Relaxed point defects in ZnMg3Te4 (Pmn21)

Each is one defect in a periodic cell, named by the atoms that it adds and removes. Nearby atoms may have rearranged, and its site needn't be the most stable one. Unless it was free, the lattice is the bulk crystal's, which may come from another functional.

Mg in place of one Te atom (Mg19Te23Zn6, charge -3, atomic moments summing to 0.3 μB), relaxed in r2SCAN:
48
Lattice="0 7.8109 -7.3756 9.0233 0 -7.3756 -9.0233 -7.8109 -7.3756" pbc="T T T"
Te 0.014 -1.503 -19.51
Mg 0.409 1.102 -18.494
Mg 2.18 2.701 -16.492
Te 2.178 -2.586 -15.657
Te 4.538 1.319 -15.723
Te -4.562 1.366 -15.704
Te 0.08 -6.587 -15.592
Te -2.135 -2.576 -15.58
Te -0.073 1.162 -15.632
Te 6.808 5.273 -15.637
Mg -4.486 -1.259 -14.764
Mg -2.167 -5.224 -14.652
Zn 0.072 -1.266 -14.671
Mg -2.243 2.575 -14.692
Te 2.319 2.566 -12.053
Te -4.42 -1.498 -11.994
Te -0.005 -1.23 -12.019
Te -2.159 -5.403 -11.874
Te 4.505 -1.104 -11.928
Te -2.403 2.542 -11.917
Te 6.706 2.564 -11.883
Te 4.534 6.587 -11.879
Zn 2.183 -5.006 -11.743
Mg -4.956 1.183 -11.222
Mg -6.736 -2.693 -11.064
Mg 2.273 -2.597 -11.064
Mg 0.009 1.394 -11.082
Mg 2.247 5.129 -11.12
Zn -4.417 -6.493 -10.984
Mg -2.107 -2.745 -11.035
Zn 4.413 1.4 -11.035
Mg 6.779 5.196 -10.992
Te 4.554 1.398 -8.338
Te 2.196 5.253 -8.299
Te -2.191 -2.556 -8.22
Te 2.18 -2.392 -8.163
Te -0.034 1.277 -8.236
Mg -4.567 -1.236 -7.354
Mg 2.247 2.61 -7.357
Zn 0.001 6.514 -7.409
Zn -0.027 -1.25 -7.323
Mg 4.512 -1.205 -7.312
Mg -2.31 2.618 -7.32
Mg -6.729 -5.164 -6.872
Te -0.056 -1.349 -4.646
Te 2.345 2.456 -4.56
Mg -2.375 -2.633 -3.707
Mg -0.012 1.238 -3.62

Zn in place of one Te atom (Mg18Te23Zn7, charge +4), relaxed in r2SCAN:
48
Lattice="0 7.8109 -7.3756 9.0233 0 -7.3756 -9.0233 -7.8109 -7.3756" pbc="T T T"
Te -0.068 -1.482 -19.438
Mg -0.629 0.881 -18.303
Te 4.509 1.471 -15.823
Te 0.126 1.074 -15.684
Te -4.461 1.234 -15.718
Te -2.242 -2.617 -15.616
Te -0.094 -6.715 -15.549
Te 2.127 -2.616 -15.463
Te 6.764 5.233 -15.434
Mg -2.117 2.387 -14.938
Mg -2.309 -5.261 -14.78
Mg -4.591 -1.375 -14.797
Mg 2.214 2.632 -14.773
Zn -0.118 -1.402 -14.706
Te -2.508 -5.298 -11.982
Te -4.658 -1.266 -11.967
Te -0.207 -1.327 -12.04
Te 4.516 -1.307 -12.019
Te 2.276 2.517 -11.992
Te -2.372 2.583 -12.028
Te 6.643 2.47 -11.892
Te 4.419 6.513 -11.878
Mg -2.45 -2.706 -11.117
Zn -4.586 -6.642 -11.005
Mg 0.053 1.244 -10.982
Mg 2.189 5.146 -10.972
Mg 6.673 5.12 -11.031
Mg -6.876 -2.574 -10.888
Mg 2.124 -2.104 -10.9
Zn -4.099 0.966 -10.914
Zn 4.438 1.667 -10.853
Mg -6.843 -5.313 -8.635
Te 4.396 1.29 -8.301
Te -2.252 -2.596 -8.211
Te 2.087 -2.559 -8.232
Te -0.053 1.18 -8.211
Te 2.107 5.137 -8.19
Mg -4.678 -1.088 -7.553
Zn -0.028 -1.277 -7.281
Mg 4.422 -1.294 -7.271
Mg -2.239 2.589 -7.277
Zn -0.002 6.422 -7.322
Mg 2.168 2.55 -7.194
Zn -3.448 -3.233 -5.968
Te -0.071 -1.446 -4.665
Te 2.211 2.505 -4.316
Mg -0.156 1.101 -3.581
Mg -2.215 -2.544 -3.359

Zn in place of one Te atom (Mg18Te23Zn7, charge -2), relaxed in r2SCAN:
48
Lattice="0 7.8109 -7.3756 9.0233 0 -7.3756 -9.0233 -7.8109 -7.3756" pbc="T T T"
Te 0 -1.348 -19.548
Mg 0.171 1.327 -18.505
Zn 0.045 0.951 -16.015
Te -2.252 -2.685 -15.657
Te -4.075 1.37 -15.73
Te 4.14 1.416 -15.701
Te 6.794 5.26 -15.663
Te 2.077 -2.564 -15.633
Mg -2.179 -5.283 -14.79
Mg 1.544 2.772 -14.785
Mg -4.434 -1.235 -14.749
Zn -0.309 -0.961 -14.684
Mg -1.531 2.566 -14.531
Te 2.447 -5.176 -12.135
Te -2.258 -5.233 -12.015
Te -0.057 -1.379 -11.967
Te 4.485 -1.177 -11.971
Te 2.31 2.556 -11.968
Te 6.696 2.557 -11.983
Te -4.51 -1.204 -11.92
Te 4.522 6.605 -11.941
Te -2.351 2.541 -11.793
Mg 2.24 -2.597 -11.068
Zn 4.491 1.333 -11.068
Mg 2.269 5.183 -11.065
Mg 6.788 5.221 -11.054
Zn -4.348 -6.507 -11.001
Mg -6.784 -2.565 -11.016
Mg 0.002 1.24 -11.031
Zn -4.601 1.309 -10.968
Mg -2.284 -2.631 -10.943
Te 4.513 1.332 -8.394
Te -8.883 -6.625 -8.295
Te 2.158 -2.42 -8.27
Te 2.235 5.261 -8.267
Te -2.246 -2.54 -8.15
Te -0.063 1.312 -8.203
Mg -6.486 -5.196 -7.553
Mg -4.643 -1.241 -7.43
Zn -0.07 -1.228 -7.412
Mg 4.5 -1.243 -7.362
Mg -2.466 2.575 -7.438
Zn 0.01 6.457 -7.419
Mg 2.269 2.618 -7.323
Te 0.002 -1.34 -4.711
Te 2.421 2.545 -4.515
Mg -2.302 -2.587 -3.713
Mg 0.028 1.27 -3.717

Zn in place of one Te atom (Mg18Te23Zn7, charge -4), loosely relaxed in r2SCAN:
48
Lattice="0 7.8109 -7.3756 9.0233 0 -7.3756 -9.0233 -7.8109 -7.3756" pbc="T T T"
Te 0.02 -1.417 -19.482
Mg 0.227 1.326 -18.624
Mg 2.284 2.59 -16.622
Te -0.054 1.147 -15.683
Te 4.597 1.254 -15.714
Te -4.578 1.367 -15.674
Te 0.024 -6.613 -15.622
Te -2.138 -2.578 -15.566
Te 2.188 -2.59 -15.644
Te 6.821 5.242 -15.62
Mg -2.203 -5.233 -14.665
Mg -4.471 -1.246 -14.696
Zn 0.086 -1.242 -14.66
Mg -2.198 2.539 -14.662
Te 0.049 -1.271 -12.003
Te 2.332 2.558 -12.042
Te -2.346 -5.377 -11.898
Te -4.39 -1.385 -11.939
Te 4.563 -1.097 -11.903
Te -2.333 2.533 -11.902
Te 6.7 2.614 -11.869
Te 4.515 6.583 -11.881
Zn 2.19 -5.046 -11.799
Zn -5.047 1.326 -11.334
Mg 2.356 -2.675 -11.102
Mg 0.032 1.368 -11.08
Mg 2.258 5.108 -11.087
Mg -2.121 -2.721 -11.042
Mg -6.705 -2.587 -11.048
Zn 4.43 1.404 -11.04
Mg 6.8 5.25 -10.982
Zn -4.539 -6.505 -10.944
Te 4.532 1.366 -8.333
Te 2.206 5.254 -8.262
Te -2.159 -2.595 -8.214
Te 2.203 -2.475 -8.185
Te -0.01 1.243 -8.216
Zn -0.009 6.501 -7.373
Mg -4.528 -1.265 -7.33
Zn 0.025 -1.302 -7.325
Mg 4.499 -1.252 -7.323
Mg -2.311 2.572 -7.308
Mg 2.242 2.602 -7.333
Mg -6.809 -5.179 -6.879
Te -0.017 -1.342 -4.637
Te 2.28 2.53 -4.533
Mg -2.328 -2.663 -3.706
Mg -0.05 1.247 -3.636

Zn in place of one Te atom (Mg18Te23Zn7, charge +3, atomic moments summing to 0.5 μB), relaxed in r2SCAN:
48
Lattice="0 7.8109 -7.3756 9.0233 0 -7.3756 -9.0233 -7.8109 -7.3756" pbc="T T T"
Te -0.052 -1.457 -19.468
Mg -0.655 0.89 -18.286
Te 4.512 1.452 -15.781
Te 0.084 1.11 -15.664
Te -4.436 1.271 -15.713
Te -0.084 -6.69 -15.568
Te -2.213 -2.596 -15.631
Te 2.174 -2.567 -15.488
Te 6.783 5.237 -15.545
Mg -2.315 -5.244 -14.793
Mg -4.549 -1.343 -14.767
Mg -2.119 2.49 -14.815
Zn -0.094 -1.371 -14.689
Mg 2.215 2.616 -14.729
Te -2.475 -5.233 -11.987
Te -0.169 -1.322 -12.037
Te 4.516 -1.269 -11.975
Te -2.376 2.605 -11.988
Te -4.568 -1.273 -11.946
Te 2.288 2.5 -11.95
Te 6.625 2.48 -11.913
Te 4.462 6.552 -11.877
Zn -4.543 -6.585 -11.019
Mg -0.014 1.28 -10.999
Zn 4.453 1.347 -10.976
Mg 2.246 5.133 -10.971
Mg 6.695 5.115 -11.048
Mg -2.358 -2.67 -10.949
Mg -6.826 -2.533 -10.932
Zn -4.017 0.957 -10.865
Mg 2.153 -1.983 -10.818
Mg -6.834 -5.282 -8.656
Te 4.42 1.284 -8.339
Te 2.112 -2.559 -8.177
Te -0.033 1.167 -8.205
Te 2.154 5.159 -8.179
Te -2.263 -2.592 -8.135
Mg -4.557 -1.095 -7.437
Zn -0.013 6.417 -7.381
Zn -0.05 -1.303 -7.252
Mg 4.471 -1.285 -7.281
Mg -2.216 2.61 -7.301
Mg 2.193 2.541 -7.234
Zn -4.441 -3.752 -6.184
Te -0.012 -1.426 -4.632
Te 2.231 2.533 -4.327
Mg -0.161 1.133 -3.612
Mg -2.253 -2.577 -3.53

Zn in place of one Te atom (Mg18Te23Zn7, charge -1, atomic moments summing to 0.3 μB), relaxed in r2SCAN:
48
Lattice="0 7.8109 -7.3756 9.0233 0 -7.3756 -9.0233 -7.8109 -7.3756" pbc="T T T"
Te 0.007 -1.388 -19.465
Mg 0.058 1.224 -18.393
Te -2.223 -2.729 -15.663
Te 2.214 -2.699 -15.653
Zn -0.049 0.963 -15.689
Te -4.083 1.368 -15.713
Te 4.131 1.439 -15.709
Te 6.82 5.272 -15.627
Zn -0.035 -1.298 -14.984
Mg -2.183 -5.323 -14.745
Mg -4.393 -1.242 -14.74
Mg 1.639 2.828 -14.733
Mg -1.699 2.834 -14.626
Te -0.026 -1.322 -12.166
Te -2.257 -5.242 -11.952
Te 2.326 -5.23 -12.012
Te 4.478 -1.197 -11.966
Te 6.682 2.523 -11.985
Te 2.293 2.591 -11.952
Te -4.504 -1.179 -11.929
Te -2.367 2.586 -11.864
Te 4.522 6.617 -11.933
Mg -6.731 -2.621 -11.054
Mg -2.229 -2.568 -11.057
Mg 2.194 -2.57 -11.108
Mg -0.026 1.251 -11.089
Zn 4.471 1.313 -11.08
Mg 6.752 5.172 -11.062
Zn -4.394 -6.497 -10.983
Zn -4.591 1.341 -10.986
Mg 2.262 5.223 -11.04
Te 4.508 1.333 -8.406
Te -8.898 -6.65 -8.269
Te -2.225 -2.387 -8.253
Te 2.137 -2.402 -8.302
Te -0.074 1.355 -8.261
Te 2.253 5.281 -8.238
Mg -6.519 -5.324 -7.433
Mg -4.63 -1.19 -7.404
Mg 4.498 -1.241 -7.361
Zn -0.033 -1.149 -7.412
Mg -2.461 2.589 -7.424
Zn 0.033 6.462 -7.36
Mg 2.263 2.622 -7.347
Te -0.004 -1.337 -4.726
Te 2.399 2.513 -4.538
Mg -2.293 -2.565 -3.678
Mg 0.014 1.256 -3.698

Zn in place of one Te atom (Mg18Te23Zn7, charge -3, atomic moments summing to 0.3 μB), loosely relaxed in r2SCAN:
48
Lattice="0 7.8109 -7.3756 9.0233 0 -7.3756 -9.0233 -7.8109 -7.3756" pbc="T T T"
Te 0 -1.248 -19.446
Zn 2.43 2.585 -19.175
Mg 0.147 1.571 -18.602
Mg 2.377 2.553 -16.524
Te -0.007 1.168 -15.723
Te -4.539 1.384 -15.697
Te 0.037 -6.603 -15.628
Te -2.189 -2.556 -15.634
Te 2.17 -2.614 -15.632
Te 6.83 5.236 -15.585
Mg -2.212 -5.211 -14.75
Zn 0.038 -1.272 -14.763
Mg -4.499 -1.225 -14.715
Mg -2.169 2.547 -14.693
Te -0.066 -1.278 -12.086
Te 2.375 2.542 -12.075
Te -2.397 -5.269 -11.966
Te -4.483 -1.256 -11.938
Te -2.214 2.547 -11.906
Te 6.704 2.569 -11.869
Te 4.476 6.609 -11.901
Te 4.402 -1.262 -11.838
Mg 2.041 -2.811 -11.061
Mg 0.125 1.325 -11.059
Zn 4.419 1.302 -11.056
Zn -4.664 1.423 -11.113
Mg 2.238 5.093 -11.083
Mg 6.783 5.256 -11.059
Zn -4.533 -6.498 -10.957
Mg -2.269 -2.627 -11.046
Mg -6.764 -2.541 -11.049
Te 4.534 1.341 -8.361
Te -4.348 1.199 -8.278
Te 2.193 5.252 -8.258
Te -2.18 -2.596 -8.217
Te 2.182 -2.52 -8.183
Te 0.042 1.204 -8.217
Mg -4.548 -1.334 -7.259
Zn 0.007 -1.335 -7.305
Mg 4.484 -1.263 -7.34
Mg -2.223 2.568 -7.294
Mg 2.276 2.603 -7.337
Zn 0.001 6.516 -7.342
Mg -6.802 -5.213 -6.93
Te -0.049 -1.354 -4.632
Te 2.302 2.572 -4.536
Mg -2.356 -2.648 -3.659
Mg -0.012 1.251 -3.652

One interstitial Mg atom (Mg37Te48Zn12, charge +2), relaxed in r2SCAN:
97
Lattice="9.0233 7.8109 -7.3756 -9.0233 7.8109 -7.3756 0 15.6218 7.3756" pbc="T T T"
Te 0 14.275 -12.104
Mg 2.268 13.059 -11.096
Mg 0.009 16.883 -11.081
Mg -2.275 13.064 -11.044
Te 4.514 9.145 -8.407
Te -4.49 9.198 -8.398
Te -4.507 16.945 -8.384
Te 4.52 16.967 -8.39
Te 2.197 13.028 -8.312
Te -2.161 13.076 -8.254
Te 0.025 16.827 -8.277
Te -2.235 20.803 -8.294
Te 0.013 8.998 -8.241
Te 2.221 20.938 -8.201
Te 0.079 24.62 -8.204
Mg -2.227 10.432 -7.366
Mg 2.257 10.404 -7.352
Mg 6.778 10.424 -7.374
Zn 0.037 14.309 -7.404
Mg -4.502 14.351 -7.37
Mg 4.511 14.352 -7.403
Mg 2.261 18.189 -7.359
Zn -0.151 22.019 -7.429
Zn -0.034 30.014 -7.376
Mg -6.764 10.419 -7.349
Mg -2.244 18.144 -7.343
Mg 2.21 23.405 -6.284
Te 0.018 6.466 -4.708
Te 0.039 14.278 -4.744
Te 0.056 22.131 -4.716
Te 4.445 22.275 -4.686
Te 2.317 25.903 -4.671
Te -4.499 6.606 -4.583
Te 4.511 6.625 -4.582
Te -2.319 10.338 -4.579
Te 2.343 10.373 -4.564
Te 6.699 10.354 -4.581
Te 4.519 14.427 -4.598
Te 2.335 18.162 -4.574
Te 6.704 18.184 -4.557
Te -4.472 22.281 -4.596
Te -2.351 26.035 -4.58
Te -6.683 10.387 -4.541
Te -4.484 14.427 -4.548
Te -6.682 18.21 -4.541
Te -2.334 18.179 -4.533
Mg -2.215 12.995 -3.766
Mg -6.743 20.895 -3.753
Mg -2.245 5.244 -3.662
Mg 2.28 5.223 -3.666
Zn -4.508 9.12 -3.672
Mg 0.019 9.066 -3.69
Zn 4.519 9.123 -3.672
Mg -6.741 13.048 -3.706
Mg 2.286 13.024 -3.686
Mg 6.756 13.009 -3.747
Zn -4.53 16.92 -3.672
Mg 0.003 16.852 -3.7
Zn 4.524 16.914 -3.686
Mg -2.31 20.821 -3.675
Mg 6.785 20.828 -3.718
Zn -4.53 24.777 -3.67
Mg 2.287 20.751 -3.621
Mg -0.093 24.759 -3.618
Zn 4.588 24.791 -3.646
Te -2.003 12.95 -0.96
Te 4.546 16.971 -1.031
Te -6.818 21.075 -0.956
Te 0.002 1.247 -0.897
Te 2.197 5.244 -0.867
Te -2.172 5.258 -0.874
Te 0.044 8.977 -0.882
Te 2.223 13.055 -0.88
Te -0.002 16.824 -0.903
Te -4.588 16.907 -0.937
Te -2.157 20.865 -0.897
Te 2.21 20.866 -0.865
Te 6.857 20.887 -0.928
Mg -4.245 14.218 -0.158
Mg -6.767 18.51 -0.132
Zn 0.018 6.484 0.015
Mg -2.201 10.323 0.016
Mg 2.265 10.4 0.015
Zn 0.073 14.336 -0.004
Mg 4.509 14.387 -0.012
Mg -2.234 18.216 0.01
Mg 2.26 18.203 0.004
Mg 6.775 18.254 0.013
Zn 0.025 22.108 0.023
Mg -4.433 22.247 0
Mg 4.535 22.173 0.006
Te -0.019 14.316 2.645
Te 0.011 6.482 2.688
Te -2.317 18.21 2.798
Te 2.328 18.199 2.796
Mg 0.025 9.076 3.663
Mg 0.016 16.906 3.685

One interstitial Zn atom (Mg36Te48Zn13, charge +2), relaxed in r2SCAN:
97
Lattice="9.0233 7.8109 -7.3756 -9.0233 7.8109 -7.3756 0 15.6218 7.3756" pbc="T T T"
Te -0.014 14.277 -12.09
Mg -2.275 13.037 -11.05
Mg 2.221 12.997 -11.077
Mg -0.041 16.857 -11.081
Te 4.517 9.135 -8.398
Te -4.506 16.961 -8.398
Te 4.52 16.975 -8.352
Te 0.012 8.995 -8.261
Te -4.507 9.143 -8.348
Te 2.155 13.037 -8.272
Te -2.183 13.06 -8.257
Te -0.025 16.798 -8.275
Te -2.187 20.872 -8.267
Te 2.175 20.919 -8.265
Te -0.002 24.632 -8.276
Mg 4.517 14.238 -7.509
Mg 2.136 18.287 -7.468
Mg -6.797 10.406 -7.396
Mg -2.219 10.407 -7.395
Mg 2.254 10.376 -7.377
Mg 6.779 10.376 -7.375
Zn -0.017 14.294 -7.377
Mg -4.507 14.366 -7.389
Mg -2.259 18.218 -7.37
Zn -0.031 22.142 -7.357
Zn 0.001 29.932 -7.372
Zn 4.526 16.958 -5.785
Te 0.017 6.465 -4.714
Te -0.009 14.278 -4.721
Te 0.003 22.065 -4.706
Te -4.51 6.554 -4.577
Te 4.513 6.622 -4.577
Te -6.735 10.394 -4.565
Te -2.289 10.393 -4.565
Te 2.344 10.389 -4.576
Te 6.678 10.387 -4.575
Te -4.509 14.447 -4.59
Te 4.516 14.463 -4.582
Te -6.695 18.192 -4.577
Te -2.323 18.192 -4.576
Te 2.375 18.162 -4.564
Te 6.663 18.164 -4.565
Te 4.516 22.25 -4.6
Te 2.329 25.975 -4.571
Te -4.508 22.232 -4.511
Te -2.317 25.992 -4.508
Zn -4.512 9.11 -4.198
Mg -2.218 5.186 -3.702
Mg 2.278 5.225 -3.676
Mg 0.04 9.047 -3.71
Zn 4.508 9.117 -3.674
Mg 2.204 13.01 -3.67
Mg 6.828 13.009 -3.673
Mg -6.73 13.061 -3.688
Mg -2.288 13.062 -3.69
Mg -0.057 16.839 -3.683
Zn -4.51 16.94 -3.689
Mg -6.755 20.83 -3.652
Mg -2.26 20.83 -3.653
Mg 2.293 20.907 -3.669
Mg 6.741 20.907 -3.67
Mg 0.014 24.67 -3.678
Zn 4.513 24.748 -3.674
Zn -4.51 24.75 -3.641
Zn 4.51 16.888 -3.251
Te -4.505 16.971 -1.036
Te -0.005 1.183 -0.888
Te -2.144 5.227 -0.897
Te 2.192 5.248 -0.882
Te 0.039 8.991 -0.905
Te -2.163 13.109 -0.893
Te 2.199 13.064 -0.888
Te 0.016 16.821 -0.9
Te -6.852 20.856 -0.865
Te -2.166 20.856 -0.866
Te 2.187 20.865 -0.889
Te 6.843 20.865 -0.89
Te 4.519 16.962 -0.742
Mg -2.118 10.479 -0.091
Zn 0.029 6.487 -0.009
Mg 2.272 10.408 0.005
Zn 0.039 14.331 0.019
Mg -4.505 14.394 -0.019
Mg -6.767 18.207 0.008
Mg -2.242 18.208 0.008
Mg -4.509 22.137 -0.032
Zn 0.003 22.121 0.003
Mg 4.515 22.167 0.004
Mg 4.519 14.28 0.091
Mg 2.174 18.263 0.095
Mg 6.864 18.265 0.096
Te 0.017 6.466 2.649
Te 0.007 14.255 2.67
Te -2.325 18.164 2.803
Te 2.322 18.18 2.867
Mg 0.066 9.023 3.692
Mg -0.011 16.86 3.695

Te in place of one Zn atom (Mg36Te49Zn11, charge +2), relaxed in r2SCAN:
96
Lattice="9.0233 7.8109 -7.3756 -9.0233 7.8109 -7.3756 0 15.6218 7.3756" pbc="T T T"
Te 0.005 14.287 -12.096
Mg -2.249 13.022 -11.078
Mg 2.256 13.02 -11.073
Mg 0.004 16.856 -11.046
Te -4.475 9.137 -8.421
Te 4.485 9.13 -8.42
Te -4.491 16.977 -8.407
Te 4.513 16.952 -8.406
Te 0.003 8.997 -8.265
Te -2.144 13.039 -8.278
Te 2.159 13.037 -8.275
Te 0.009 16.81 -8.259
Te -2.162 20.876 -8.246
Te 2.197 20.862 -8.247
Te 0.009 24.628 -8.237
Mg -2.229 10.396 -7.381
Mg 2.238 10.392 -7.382
Zn 0.007 14.317 -7.358
Mg -2.211 18.224 -7.359
Mg 2.239 18.207 -7.359
Zn 0.024 22.124 -7.352
Zn 0.009 29.911 -7.372
Mg 6.765 10.231 -7.337
Mg -6.748 10.252 -7.339
Mg -4.337 14.432 -7.337
Mg 4.378 14.399 -7.345
Te 0.002 6.47 -4.687
Te 0.015 14.289 -4.713
Te 0.012 22.09 -4.707
Te -4.538 6.628 -4.599
Te 4.545 6.634 -4.596
Te -6.697 10.36 -4.567
Te -2.349 10.392 -4.579
Te 2.356 10.389 -4.58
Te 6.713 10.366 -4.567
Te 4.523 14.44 -4.577
Te -4.483 14.453 -4.57
Te -2.321 18.191 -4.57
Te 2.333 18.183 -4.571
Te -4.495 22.232 -4.585
Te 4.506 22.228 -4.583
Te -2.319 25.999 -4.572
Te 2.321 25.999 -4.57
Te -6.661 18.197 -4.548
Te 6.674 18.193 -4.545
Mg -2.303 5.186 -3.863
Mg 2.309 5.194 -3.858
Mg 0.002 9.105 -3.853
Zn -4.501 9.113 -3.688
Zn 4.518 9.125 -3.692
Mg -2.233 13.039 -3.687
Mg 2.269 13.038 -3.694
Mg 0.004 16.885 -3.697
Zn 4.487 16.938 -3.652
Mg -2.253 20.843 -3.683
Mg 2.27 20.834 -3.677
Mg -6.74 20.869 -3.672
Mg 6.751 20.867 -3.67
Zn -4.482 24.731 -3.707
Mg 0.001 24.691 -3.699
Zn 4.483 24.729 -3.708
Mg -6.607 12.962 -3.633
Mg 6.658 12.97 -3.631
Zn -4.475 16.956 -3.639
Te -2.411 5.1 -0.978
Te 2.445 5.125 -0.97
Te 0.009 9.273 -0.958
Te -4.507 16.962 -1.003
Te 4.52 16.963 -1.012
Te 0.013 1.178 -0.914
Te -2.164 13.082 -0.895
Te 2.193 13.09 -0.9
Te 0.004 16.812 -0.9
Te -6.836 20.866 -0.884
Te -2.173 20.863 -0.878
Te 2.179 20.861 -0.873
Te 6.849 20.867 -0.882
Te 0.016 6.504 -0.015
Zn 0.014 14.332 0.019
Mg -4.501 14.372 0.002
Mg 4.528 14.378 0.001
Mg -6.763 18.225 0.016
Mg -2.231 18.207 -0.013
Mg 2.243 18.203 -0.014
Mg 6.776 18.223 0.014
Zn 0.002 22.119 -0.012
Mg 4.514 22.148 -0.028
Mg -4.506 22.155 -0.031
Mg -2.375 10.499 0.07
Mg 2.389 10.513 0.067
Te 0.005 14.264 2.667
Te -2.337 18.143 2.789
Te 2.341 18.149 2.791
Te 0.027 6.503 2.907
Mg 0.003 16.865 3.652
Mg 0.007 9.251 3.757
